Relaxed structures: Ta4V3

In Ta4V3, a fraction x of the V atoms was replaced by Nb. Every composition used one cell of 7 atoms with 3 of these sites, and the atoms and the lattice relaxed.

Ta4NbV2 (Cmmm), relaxed in PBEsol:
{"group": "Cmmm", "cell": {"a": 5.047, "b": 8.548, "c": 5.365}, "sites": [["Nb", "2c", 0, 0.5, 0.5], ["Ta", "4i", 0, 0.3307, 0], ["Ta", "4k", 0, 0, 0.2397], ["V", "4f", 0.25, 0.25, 0.5]]}

Ta4NbV2 (Cmmm), relaxed in HSE06:
{"group": "Cmmm", "cell": {"a": 5.078, "b": 8.622, "c": 5.377}, "sites": [["Nb", "2c", 0, 0.5, 0.5], ["Ta", "4i", 0, 0.3304, 0], ["Ta", "4k", 0, 0, 0.2403], ["V", "4f", 0.25, 0.25, 0.5]]}

Ta4Nb2V (Cmmm), relaxed in PBEsol:
{"group": "Cmmm", "cell": {"a": 5.095, "b": 8.77, "c": 5.415}, "sites": [["Nb", "4f", 0.25, 0.25, 0.5], ["Ta", "4i", 0, 0.3353, 0], ["Ta", "4k", 0, 0, 0.2367], ["V", "2c", 0, 0.5, 0.5]]}

Ta4Nb2V (Cmmm), relaxed in HSE06:
{"group": "Cmmm", "cell": {"a": 5.157, "b": 8.823, "c": 5.419}, "sites": [["Nb", "4f", 0.25, 0.25, 0.5], ["Ta", "4i", 0, 0.335, 0], ["Ta", "4k", 0, 0, 0.2381], ["V", "2c", 0, 0.5, 0.5]]}
